Relaxed structures: amorphous SiO2/HfO2 with an oxide layer of 50% Pa and 50% Ta

Each slab has the added oxide between SiO2 below and HfO2 above. Learned potentials melted, quenched and relaxed it. DFT then relaxed only its middle, for up to 12 steps.

A slab (Hf24O116Pa4Si24Ta4), relaxed in r2SCAN:
172
Lattice="10.5 0 0 0 10.5 0 0 0 30" pbc="T T F"
O 7.008 1.477 5.387
O 7.602 4.289 5.42
O 7.91 9.407 5.472
O 3.692 1.853 5.587
O 8.846 6.849 5.645
O 3.615 4.779 5.688
O 2.352 7.379 5.763
O 5.194 10.15 5.791
O 0.074 8.82 5.995
Si 6.789 10.482 6.031
O 2.514 9.981 6.089
Si 7.038 2.917 6.157
Si 9.007 8.393 6.198
Si 3.836 0.393 6.341
Si 3.943 3.288 6.342
Si 7.943 5.652 6.292
Si 2.973 6.073 6.51
Si 1.629 8.667 6.483
O 6.534 6.389 6.604
O 5.534 3.272 6.697
O 8.116 2.613 7.323
O 1.665 5.462 7.261
O 4.109 6.675 7.516
O 2.869 3.189 7.571
O 8.678 5.124 7.656
O 6.96 10.434 7.652
O 8.649 8.45 7.796
O 3.984 0.674 7.947
O 0.127 3.354 7.875
Si 5.672 6.67 7.936
Si 1.584 4.051 8.039
O 1.655 8.47 8.11
Si 9.042 3.619 8.171
O 6.181 8.06 8.632
Si 7.398 9.168 8.572
O 5.913 5.393 8.904
Si 3.872 0.36 9.509
O 1.758 4.553 9.601
O 8.837 3.317 9.705
Si 1.538 8.758 9.691
O 2.879 9.654 9.983
O 7.726 9.674 10.059
O 5.273 0.029 10.233
O 3.329 1.686 10.284
O 1.545 7.264 10.283
O 0.275 9.566 10.349
Si 6.373 4.965 10.418
O 6.606 3.395 10.625
Si 1.436 5.704 10.696
O 7.767 5.737 10.86
O 9.437 1.367 11.009
Si 8.117 2.553 11.027
Si 6.657 10.369 11.074
O 10.448 5.421 11.251
O 5.181 5.518 11.373
Si 10.319 0.153 11.508
O 7.13 1.288 11.632
Si 8.956 5.149 11.797
O 2.569 5.601 11.858
O 1.246 0.715 12.088
O 8.664 3.609 12.219
Pa 3.147 1.417 12.343
Si 4.033 6.146 12.282
O 4.183 7.757 12.32
O 6.39 9.318 12.283
O 9.661 9.9 12.875
O 4.053 3.183 13.072
Si 5.055 8.882 13.094
O 8.92 6.071 13.186
O 4.121 10.207 13.187
O 4.206 5.696 13.838
O 2.328 1.774 14.319
Si 4.299 4.168 14.316
O 5.557 8.312 14.533
O 0.511 5.186 14.772
O 0.206 8.045 14.782
Ta 9.568 9.836 14.769
O 5.795 3.884 14.866
Ta 9.378 6.399 14.937
O 7.969 0.252 15.127
O 0.324 0.562 15.182
O 8.073 7.944 15.371
O 3.132 4.046 15.527
O 4.44 0.868 15.771
O 8.342 5.151 15.755
Si 6.441 8.048 15.864
Pa 2.337 1.153 16.158
Pa 6.415 1.277 16.208
Ta 1.562 4.883 16.242
O 2.402 6.597 16.406
O 2.422 9.508 16.379
Hf 6.649 4.543 16.53
Ta 1.191 8.113 16.496
O 6.049 6.589 16.575
O 0.87 2.98 16.654
O 7.801 2.736 16.787
O 10.371 6.454 16.836
O 6.125 9.381 16.83
O 10.129 9.326 16.856
O 5.245 2.954 17.06
O 1.141 4.781 18.325
O 0.984 0.917 18.36
Pa 10.165 2.751 18.445
O 6.188 0.996 18.545
O 1.083 8.046 18.503
O 8.924 0.913 18.63
O 3.624 1.114 18.562
O 6.327 4.674 18.595
O 9.039 4.615 18.678
O 3.785 8.014 18.689
O 3.795 4.571 18.77
O 6.245 7.942 18.845
O 9.023 7.995 18.848
Hf 5.146 9.645 18.836
Hf 10.237 6.329 18.936
Hf 10.169 9.745 18.884
Hf 4.954 2.778 19
Hf 5.055 6.318 19.059
Hf 2.33 1.018 20.118
O 1.179 2.829 20.057
Hf 2.348 4.574 20.147
Hf 7.589 1.024 20.192
Hf 7.639 4.535 20.221
Hf 2.414 8.081 20.171
Hf 7.618 8.007 20.274
O 1.188 9.786 20.32
O 6.455 2.789 20.378
O 1.209 6.316 20.369
O 6.449 9.811 20.396
O 8.979 2.755 20.538
O 6.434 6.207 20.568
O 3.739 9.824 20.562
O 3.641 2.756 20.654
O 8.976 6.229 20.663
O 3.728 6.323 20.653
O 8.961 9.815 20.651
O 2.572 1.042 22.312
O 7.821 1.025 22.311
O 2.572 4.536 22.305
O 7.822 4.526 22.306
O 2.571 8.044 22.309
O 7.822 8.028 22.309
O 5.101 1.033 22.505
O 10.351 1.035 22.507
O 5.101 4.533 22.501
O 10.351 4.532 22.507
O 5.101 8.036 22.503
O 10.349 8.037 22.509
Hf 3.986 2.783 22.79
Hf 9.237 2.782 22.793
Hf 3.989 6.285 22.787
Hf 9.239 6.282 22.792
Hf 3.984 9.785 22.794
Hf 9.235 9.785 22.796
Hf 1.322 1.038 23.899
Hf 6.571 1.028 23.896
Hf 1.327 4.535 23.894
Hf 6.574 4.528 23.891
Hf 1.324 8.038 23.896
Hf 6.572 8.028 23.894
O 0.176 2.787 24.323
O 2.619 2.791 24.267
O 5.425 2.781 24.318
O 7.866 2.776 24.264
O 0.181 6.287 24.318
O 2.622 6.288 24.259
O 5.428 6.281 24.315
O 7.871 6.272 24.264
O 0.174 9.79 24.325
O 2.617 9.789 24.269
O 5.424 9.781 24.322
O 7.866 9.773 24.27

A slab (Hf24O116Pa4Si24Ta4), relaxed in r2SCAN:
172
Lattice="10.5 0 0 0 10.5 0 0 0 30" pbc="T T F"
O 9.705 2.914 5.445
O 0.666 5.363 5.363
O 2.442 7.147 5.733
O 4.953 0.424 5.803
O 10.183 0.298 5.872
O 7.594 1.298 5.883
O 0.193 8.203 5.969
O 2.316 9.972 5.97
Si 9.18 1.547 6.221
Si 10.303 4.247 6.178
O 4.221 5.457 6.211
Si 0.956 6.766 6.186
O 5.508 2.968 6.339
O 4.506 8.368 6.431
Si 0.749 9.684 6.435
Si 6.073 1.426 6.486
O 6.653 5.391 6.476
Si 3.874 9.891 6.506
O 9.153 5.271 6.637
Si 3.725 6.947 6.669
Si 5.353 4.503 6.856
O 0.578 3.699 7.5
Si 7.882 5.614 7.482
O 9.308 1.839 7.82
O 0.909 6.389 7.785
O 6.154 0.969 8.051
O 7.91 7.113 8.132
O 0.769 9.697 8.068
O 3.804 10.355 8.07
O 3.369 6.848 8.265
O 5.13 4.514 8.477
Si 10.492 2.656 8.595
O 7.689 4.542 8.703
Si 4.909 0.551 9.02
O 1.204 1.643 8.973
Si 2.011 6.292 8.971
Si 0.645 0.16 9.394
Si 8.376 7.879 9.503
O 7.909 9.416 9.539
Si 6.306 4.333 9.585
O 2.386 4.862 9.626
O 4.066 1.779 9.657
O 9.977 7.889 9.734
O 10.11 3.465 9.947
O 9.705 0.591 10.093
O 1.833 7.225 10.243
O 5.272 10.026 10.203
O 6.072 3.003 10.476
O 1.265 9.73 10.575
O 6.263 5.42 10.77
Si 0.704 8.205 10.75
Si 8.469 10.315 10.792
O 7.801 7.32 10.899
Si 4.614 2.456 11.016
Si 2.678 4.864 11.241
Si 10.19 4.099 11.425
O 7.234 0.591 11.467
O 3.547 3.524 11.578
O 8.871 5.05 11.552
Si 7.515 5.942 11.653
Si 5.738 10.462 11.704
O 1.124 4.823 11.799
O 3.573 6.096 11.832
O 4.87 1.289 12.122
O 9.008 9.487 12.073
O 0.384 7.805 12.289
O 10.11 2.983 12.611
O 5.576 9.146 12.636
O 6.969 6.171 13.174
O 2.893 8.785 13.184
Si 9.961 8.829 13.18
Pa 4.358 7.445 13.306
O 0.383 9.937 13.868
Si 10.11 3.468 14.156
O 9.656 5.064 14.186
O 9.23 7.884 14.296
O 3.027 6.137 14.378
O 4.042 0.595 14.823
O 1.083 3.72 14.878
Pa 2.22 9.957 14.948
O 9.131 2.524 14.984
Pa 8.107 6.251 15.141
Pa 1.223 6.161 15.334
O 4.071 8.343 15.448
O 1.235 1.089 15.839
O 1.372 8.139 15.81
O 6.532 1.889 15.93
O 6.428 7.24 15.922
O 7.511 4.588 16.228
Ta 4.807 1.345 16.385
O 3.624 2.798 16.498
Hf 1.59 2.819 16.641
Hf 8.176 2.736 16.693
O 9.907 6.105 16.696
O 2.17 5.296 16.976
Ta 5.067 8.059 17.027
O 5.698 9.93 16.977
O 3.209 0.246 17.267
O 10.119 3.36 17.281
O 4.874 6.233 18.074
O 5.411 1.603 18.339
O 3.55 8.377 18.323
Hf 9.888 4.995 18.444
O 8.534 1.216 18.477
O 1.735 3.521 18.619
O 7.932 3.754 18.614
O 1.01 1.019 18.732
O 6.282 8.229 18.666
O 8.461 9.283 18.784
Hf 3.033 5.124 18.882
O 1.06 9.117 18.885
Hf 6.536 10.374 18.874
O 4.713 3.988 19.044
Ta 2.792 10.228 18.964
Hf 6.41 5.181 19.105
O 8.36 6.199 19.096
O 0.848 6.034 19.344
Ta 9.981 10.377 19.291
O 4.668 10.073 19.627
O 3.026 1.325 20.163
Hf 4.864 2.344 20.203
Hf 8.228 2.502 20.247
Hf 7.952 7.835 20.209
Hf 4.732 7.991 20.172
Hf 1.303 2.524 20.279
O 3.156 6.599 20.283
Hf 1.367 7.666 20.329
O 6.641 1.276 20.474
O 9.996 3.734 20.472
O 6.256 6.546 20.545
O 9.878 1.071 20.715
O 6.56 3.814 20.733
O 9.936 8.818 20.711
O 2.844 3.844 20.782
O 2.826 9.061 20.776
O 6.566 9.164 20.824
O 1.208 2.646 22.403
O 4.71 2.644 22.398
O 8.209 2.648 22.397
O 1.216 7.897 22.384
O 4.71 7.895 22.395
O 8.21 7.897 22.388
O 1.216 5.172 22.587
O 4.713 5.171 22.588
O 8.213 5.175 22.586
O 1.214 10.427 22.581
O 4.715 10.423 22.594
O 8.212 10.425 22.589
Hf 2.964 4.056 22.881
Hf 6.463 4.058 22.877
Hf 9.962 4.06 22.882
Hf 2.962 9.309 22.873
Hf 6.464 9.309 22.879
Hf 9.963 9.312 22.867
Hf 1.212 1.391 23.983
Hf 4.714 1.395 23.983
Hf 8.213 1.396 23.981
Hf 1.216 6.649 23.971
Hf 4.715 6.642 23.978
Hf 8.214 6.647 23.974
O 2.958 7.94 24.348
O 9.964 7.943 24.338
O 2.959 0.246 24.402
O 6.466 0.246 24.409
O 9.965 0.248 24.399
O 2.963 2.688 24.357
O 6.461 2.689 24.352
O 9.956 2.692 24.359
O 2.966 5.498 24.403
O 6.464 5.496 24.401
O 9.965 5.503 24.401
O 6.466 7.938 24.351

A slab (Hf24O116Pa4Si24Ta4), relaxed in r2SCAN:
172
Lattice="10.5 0 0 0 10.5 0 0 0 30" pbc="T T F"
O 6.724 8.22 5.236
O 9.567 7.525 5.258
O 1.742 6.793 5.713
O 4.538 7.1 5.757
Si 8.147 7.855 6.026
Si 0.199 6.823 6.236
Si 5.357 8.448 6.175
O 7.968 3.675 6.406
O 10.166 5.298 6.485
Si 3.17 6.574 6.486
O 4.016 9.436 6.516
O 6.979 1.038 6.698
O 5.403 3.307 6.686
O 3.407 5.007 6.737
O 8.493 9.266 6.807
O 7.877 6.436 6.87
Si 6.842 2.643 7.034
Si 8.683 5.002 7.091
O 6.141 8.973 7.531
Si 7.304 10.127 7.519
O 0.11 7.643 7.638
Si 4.506 4.257 7.653
O 3.148 7.397 7.89
Si 3.329 9.028 7.965
O 1.824 9.548 8.214
O 6.963 2.756 8.644
O 5.345 5.358 8.566
O 3.683 3.305 8.664
O 8.854 4.557 8.665
Si 0.592 8.653 8.802
O 7.638 0.006 9.046
O 9.391 1.949 9.291
O 4.172 9.455 9.281
O 10.077 9.801 9.285
Si 8.345 3.2 9.414
Si 9.018 0.406 9.783
Si 5.2 5.794 10.143
O 0.973 7.841 10.145
Si 3.504 3.666 10.246
O 5.383 7.369 10.409
O 3.67 5.27 10.48
Si 3.897 10.105 10.7
O 2.442 0.309 10.776
O 2.185 2.942 10.821
O 5.111 0.632 10.959
O 8.168 3.381 11.004
O 4.79 3.136 11.098
O 6.313 5.225 11.18
O 8.706 0.215 11.38
Si 0.363 7.883 11.638
Si 2.148 1.586 11.731
O 9.281 8.201 11.672
Si 5.437 8.098 11.851
O 4.09 9.014 11.879
Si 4.941 1.82 12.03
O 6.797 8.927 12.043
O 0.586 6.418 12.248
Si 8.336 9.383 12.265
O 0.714 1.407 12.45
O 1.139 8.989 12.554
O 3.457 1.649 12.741
O 0.309 3.881 12.691
Pa 7.158 4.04 12.701
O 6.244 2.064 12.913
O 5.164 7.106 13.121
Si 10.402 5.345 13.219
O 8.787 5.375 13.271
Si 0.045 2.495 13.462
O 8.593 9.544 13.87
O 8.991 2.408 13.953
Si 1.526 8.985 14.115
O 5.56 4.324 14.169
O 2.744 7.87 14.315
Si 4.365 7.552 14.451
O 0.722 5.495 14.653
O 0.987 2.451 14.796
O 1.888 10.398 14.784
O 5.03 8.97 14.929
O 0.367 8.267 14.995
O 4.196 6.249 15.415
O 8.35 7.18 15.518
O 3.623 2.563 15.705
Ta 9.042 9.067 15.728
Ta 4.598 4.189 15.79
O 6.4 1.158 15.871
O 9.697 0.385 16.044
O 8.209 4.34 15.955
Pa 8.35 2.114 16.167
Pa 1.765 6.429 16.162
Pa 1.876 1.405 16.311
Ta 5.46 10.078 16.419
O 7.396 9.441 16.712
O 3.591 0.069 16.901
O 5.982 3.881 16.93
Ta 8.531 5.94 16.858
O 10.185 2.775 17.042
O 3.045 4.728 16.97
O 10.338 5.7 17.222
O 2.508 7.884 17.238
O 9.964 8.435 17.32
O 5.201 8.482 17.516
O 7.882 2.08 18.316
O 7.677 6.978 18.313
O 1.819 2.599 18.447
O 1.438 0.028 18.488
O 5.451 0.075 18.612
Hf 3.371 9.214 18.607
Hf 10.439 3.83 18.703
O 8.479 4.659 18.743
O 4.813 2.614 18.866
O 1.513 5.134 18.936
O 5.009 5.157 18.919
Hf 6.565 3.666 18.995
Hf 6.687 8.895 19.009
Hf 3.286 3.993 19.127
Hf 10.468 9.149 19.083
O 8.513 9.919 19.091
O 1.828 8.189 19.649
O 4.586 8.197 19.839
O 10.161 2.329 20.027
Hf 8.411 1.093 20.218
Hf 1.556 1.306 20.208
Hf 8.408 6.222 20.228
O 9.977 7.504 20.157
Hf 5.012 1.195 20.294
Hf 1.285 6.444 20.406
Hf 5.143 6.439 20.418
O 6.768 2.356 20.548
O 3.252 10.485 20.478
O 6.909 7.574 20.582
O 3.083 2.596 20.658
O 6.753 5.002 20.75
O 10.188 5.062 20.756
O 3.228 5.435 20.764
O 6.659 10.323 20.782
O 10.364 10.423 20.769
O 1.475 1.013 22.435
O 4.987 1.015 22.432
O 8.48 1.02 22.432
O 1.484 6.263 22.427
O 4.979 6.265 22.43
O 8.479 6.268 22.427
O 1.481 3.733 22.623
O 4.98 3.736 22.62
O 8.48 3.741 22.627
O 1.478 8.986 22.625
O 4.979 8.987 22.629
O 8.479 8.991 22.623
Hf 3.23 4.852 22.91
Hf 6.729 4.854 22.91
Hf 10.231 4.852 22.91
Hf 3.229 10.1 22.915
Hf 6.729 10.106 22.917
Hf 10.229 10.106 22.916
Hf 1.479 2.267 24.018
Hf 4.981 2.268 24.014
Hf 8.48 2.268 24.019
Hf 1.478 7.513 24.013
Hf 4.979 7.515 24.016
Hf 8.478 7.518 24.012
O 3.232 0.971 24.385
O 6.734 0.973 24.392
O 10.227 0.972 24.393
O 3.23 3.413 24.441
O 6.727 3.416 24.439
O 10.231 3.415 24.442
O 3.23 6.219 24.385
O 6.729 6.222 24.384
O 10.232 6.222 24.381
O 3.226 8.662 24.444
O 6.73 8.664 24.442
O 10.227 8.663 24.44

A slab (Hf24O116Pa4Si24Ta4), relaxed in r2SCAN:
172
Lattice="10.5 0 0 0 10.5 0 0 0 30" pbc="T T F"
O 8.241 4.316 5.284
O 5.349 4.508 5.416
O 0.232 5.026 5.403
O 10.277 2.437 5.806
O 2.716 5.594 5.817
O 0.695 7.567 5.874
Si 9.689 3.949 5.989
Si 6.854 4.629 6.099
O 0.072 10.287 6.052
O 8.18 1.117 6.246
Si 1.188 6.043 6.221
O 2.595 9.152 6.233
Si 3.985 4.705 6.342
O 5.634 1.477 6.465
Si 0.996 9.025 6.54
Si 9.772 1.103 6.604
O 3.477 3.138 6.581
O 6.851 6.189 6.608
O 5.046 8.304 7.045
Si 7.044 1.832 7.16
Si 4.295 1.884 7.278
O 6.988 3.467 7.25
Si 3.743 9.258 7.382
Si 5.669 6.847 7.548
O 3.729 0.395 7.595
O 9.613 4.097 7.617
O 4.532 5.652 7.592
O 0.929 5.877 7.832
O 0.747 9.041 8.151
O 9.845 1.242 8.255
O 7.288 1.22 8.657
O 4.702 2.615 8.662
Si 10.188 5.199 8.655
O 3.22 8.6 8.775
O 8.946 6.193 8.94
O 6.398 7.083 8.973
Si 8.703 0.809 9.351
Si 1.718 8.707 9.423
Si 7.614 6.477 9.815
O 8.568 9.741 9.764
O 0.436 4.804 10.018
O 1.161 7.393 10.152
Si 4.764 2.426 10.295
O 7.051 5.114 10.437
O 1.911 9.838 10.588
O 4.523 0.862 10.698
O 9.026 1.588 10.694
O 3.516 3.294 10.855
Si 1.075 5.992 10.937
O 7.863 7.514 11.013
O 6.04 2.973 11.182
Si 8.262 9.077 11.225
O 2.562 5.641 11.394
Ta 3.368 10.277 11.741
Si 6.408 4.473 11.765
O 9.35 3.777 11.938
Si 3.423 4.434 11.998
O 9.685 8.969 12.018
Si 9.26 2.174 12.169
O 4.931 5.101 12.231
O 0.085 6.118 12.202
O 7.22 9.82 12.176
O 4.27 8.764 12.3
O 0.194 1.751 12.789
O 7.378 4.902 12.996
O 2.713 0.809 13.068
O 8.089 1.758 13.195
O 2.769 3.795 13.323
Ta 9.349 5.129 13.264
Si 9.85 8.485 13.534
O 0.933 8.531 13.788
Hf 7.283 0.184 14.05
O 2.945 6.691 14.024
Pa 4.92 7.338 14.024
O 9.165 7.075 14.061
Pa 1.486 2.389 14.314
O 10.374 4.175 14.409
O 8.945 9.46 14.512
O 5.321 0.267 14.589
O 6.599 8.387 14.612
Si 2.092 7.918 14.721
O 3.289 9.037 14.734
O 5.748 5.613 14.981
O 7.626 3.614 15.586
O 0.459 1.286 15.708
O 3.22 1.851 15.685
Ta 8.207 8.043 15.947
O 7.522 0.761 16.021
Si 6.885 5.006 15.965
O 1.525 7.43 16.128
O 7.996 6.174 16.198
Pa 4.284 10.345 16.283
O 4.443 7.578 16.359
O 3.565 5.014 16.822
O 9.751 8.447 16.825
O 1.539 3.471 16.894
O 5.27 1.997 17.139
Hf 7.369 2.334 17.096
O 2.51 9.846 17.106
Ta 3.62 3.051 17.212
O 6.992 8.525 17.275
O 6.224 4.524 17.378
Si 3.818 6.511 17.361
Hf 0.61 1.682 17.643
Hf 1.073 8.512 17.808
O 9.177 2.057 18.093
O 9.424 4.551 18.287
O 2.508 6.915 18.331
O 2.74 1.758 18.366
Pa 0.779 5.08 18.46
O 0.278 10.338 18.479
O 4.896 9.852 18.608
O 4.804 6.54 18.716
O 10.44 7.021 18.892
O 4.134 3.671 19.014
Hf 6.19 8.247 19.086
O 0.791 3.076 19.409
Hf 5.978 4.672 19.367
O 7.215 3.135 19.517
O 7.183 6.263 19.56
O 2.099 8.96 19.877
Hf 9.159 3.157 20.027
O 7.732 8.653 20.089
O 2.159 5.075 20.236
Hf 3.689 10.257 20.231
Hf 8.913 6.997 20.342
Hf 2.819 2.859 20.405
Hf 3.375 6.684 20.373
Hf 0.418 10.275 20.458
O 1.999 1.009 20.66
O 9.813 1.429 20.85
O 4.437 1.571 20.811
O 9.73 5.029 20.78
O 4.658 8.418 20.772
O 4.744 5.269 20.907
O 10.153 8.505 20.956
O 3.382 3.268 22.491
O 8.632 3.261 22.492
O 3.381 6.763 22.491
O 8.631 6.765 22.491
O 3.38 10.262 22.49
O 8.63 10.264 22.492
O 0.662 3.263 22.687
O 5.91 3.263 22.689
O 0.659 6.759 22.688
O 5.91 6.765 22.686
O 0.657 10.261 22.688
O 5.911 10.264 22.688
Hf 4.798 1.512 22.972
Hf 10.046 1.513 22.974
Hf 4.796 5.014 22.974
Hf 10.046 5.01 22.975
Hf 4.796 8.514 22.973
Hf 10.045 8.51 22.974
Hf 2.134 3.262 24.078
Hf 7.384 3.263 24.078
Hf 2.134 6.76 24.078
Hf 7.382 6.763 24.077
Hf 2.132 10.261 24.075
Hf 7.384 10.263 24.079
O 3.43 1.514 24.443
O 8.681 1.516 24.449
O 3.43 5.016 24.45
O 8.678 5.014 24.446
O 3.431 8.512 24.448
O 8.681 8.513 24.45
O 0.989 1.513 24.501
O 6.238 1.512 24.503
O 0.987 5.011 24.504
O 6.237 5.014 24.502
O 0.989 8.511 24.498
O 6.239 8.515 24.5

A slab (Hf24O116Pa4Si24Ta4), relaxed in r2SCAN:
172
Lattice="10.5 0 0 0 10.5 0 0 0 30" pbc="T T F"
O 6.974 1.133 5.306
O 1.548 0.157 5.53
O 4.211 0.313 5.486
O 9.504 0.503 5.496
O 8.792 3.213 5.495
Si 8.408 1.641 5.894
O 10.424 8.464 6.023
O 9.564 5.928 6.144
Si 5.689 0.572 6.156
Si 2.854 0.858 6.202
Si 0.152 10.073 6.189
O 3.076 2.492 6.277
Si 8.686 4.574 6.441
O 7.142 5.053 6.422
O 6.045 9.573 6.651
Si 9.586 7.378 6.921
O 4.683 4.481 7.039
O 8.088 7.968 7.02
O 5.433 1.809 7.193
Si 4.251 2.934 7.339
O 8.391 1.663 7.529
Si 5.97 5.375 7.486
O 5.741 6.997 7.565
Si 6.633 8.383 7.563
O 2.651 0.529 7.812
O 0.215 10.229 7.825
O 0.504 2.255 7.867
O 9.149 4.119 7.935
Si 9.465 2.589 8.331
Si 1.196 0.878 8.446
O 10.138 7.206 8.454
O 3.826 2.789 8.878
O 6.43 4.784 8.922
O 6.766 9.087 9.005
O 0.804 5.202 9.757
Si 10.146 6.351 9.802
O 9.261 2.367 9.919
O 0.972 1.116 10.073
O 8.699 5.724 10.115
Si 7.11 5.473 10.257
O 3.397 0.634 10.449
Si 3.67 2.294 10.407
O 6.446 6.92 10.54
Si 6.394 8.533 10.475
O 4.859 8.932 10.68
O 2.76 3.582 10.836
Si 10.429 2.024 11.006
O 0.081 7.407 10.962
Si 1.501 4.523 11.069
O 2.402 8.632 11.311
Si 3.612 9.734 11.275
O 4.851 2.349 11.535
O 6.836 4.507 11.514
O 7.43 9.211 11.525
O 0.406 3.458 11.627
Si 1.407 7.461 11.875
O 1.917 5.85 11.982
O 9.889 1.206 12.281
O 4.087 10.159 12.793
O 2.505 1.779 12.934
Si 6.61 4.373 13.097
Si 7.598 9.151 13.137
Ta 4.216 1.667 13.224
O 1.087 7.766 13.42
O 6.486 2.823 13.597
O 5.22 5.085 13.604
O 8.526 7.912 13.623
O 6.144 8.786 13.72
O 8.13 0.06 13.773
Si 9.432 1.062 13.828
O 7.785 5.157 13.93
O 3.617 7.586 14.541
O 0.096 0.279 14.679
O 5.418 0.666 14.681
O 9.041 2.379 14.692
Ta 4.56 9.18 14.706
O 4.029 2.821 14.788
O 10.013 5.992 15.019
Pa 1.684 6.543 15.033
Ta 8.139 6.711 15.074
O 2.955 10.128 15.123
O 1.333 3.981 15.172
Si 5.243 5.349 15.22
O 6.21 6.613 15.487
Pa 6.57 2.114 15.686
O 3.744 5.35 15.878
O 6.03 4.107 15.977
Ta 1.257 10.176 16.005
O 1.278 8.296 16.152
O 8.004 8.339 16.239
Pa 9.893 4.005 16.332
Pa 2.899 3.247 16.448
O 5.366 9.072 16.456
O 2.234 1.204 16.841
O 8.371 5.689 16.856
O 1.238 5.765 17.003
O 4.832 1.945 17.082
Si 6.87 9.111 17.082
O 8.343 2.656 17.176
O 7.269 0.192 17.326
O 0.798 3.045 17.488
O 0.357 10.385 17.695
O 6.743 8.249 18.528
O 9.917 4.912 18.661
Hf 1.296 1.283 18.828
O 2.974 2.711 18.832
O 3.134 5.252 18.792
Hf 8.348 6.263 18.801
Hf 7.993 1.444 18.935
O 6.436 2.812 18.94
O 6.356 5.637 18.936
Hf 1.236 6.343 18.901
O 9.998 7.554 18.858
O 2.859 7.75 18.884
Hf 4.706 1.573 19.032
O 3.273 0.163 19.298
O 9.901 1.993 19.279
Hf 4.602 6.513 19.275
O 6.092 0.354 19.811
O 8.487 10.17 19.951
O 1.021 10.227 20.288
Hf 9.972 3.711 20.373
Hf 2.92 3.958 20.438
Hf 6.48 4.091 20.45
Hf 9.992 8.919 20.354
Hf 2.757 9.083 20.367
Hf 6.71 9.11 20.392
O 1.166 5.048 20.469
O 8.286 5.049 20.48
O 4.783 8.077 20.696
O 1.312 2.546 20.835
O 4.657 2.634 20.849
O 4.657 5.239 20.801
O 8.216 7.752 20.845
O 8.101 2.56 20.867
O 1.21 7.732 20.867
O 2.958 3.72 22.51
O 6.47 3.717 22.513
O 9.966 3.719 22.513
O 2.962 8.967 22.505
O 6.47 8.967 22.507
O 9.965 8.968 22.506
O 2.961 1.19 22.705
O 6.466 1.19 22.702
O 9.963 1.191 22.708
O 2.965 6.439 22.706
O 6.463 6.438 22.702
O 9.962 6.438 22.706
Hf 1.212 2.306 22.997
Hf 4.713 2.304 22.989
Hf 8.215 2.308 22.995
Hf 1.212 7.553 22.988
Hf 4.714 7.554 22.99
Hf 8.213 7.556 22.988
Hf 2.962 4.968 24.097
Hf 6.463 4.97 24.096
Hf 9.962 4.969 24.099
Hf 2.962 10.215 24.092
Hf 6.465 10.219 24.092
Hf 9.963 10.216 24.093
O 1.212 0.862 24.523
O 4.714 0.863 24.515
O 8.213 0.865 24.522
O 1.215 3.672 24.473
O 4.71 3.673 24.461
O 8.218 3.673 24.471
O 1.212 6.115 24.52
O 4.715 6.116 24.523
O 8.209 6.117 24.52
O 1.215 8.919 24.462
O 4.714 8.922 24.461
O 8.216 8.922 24.463
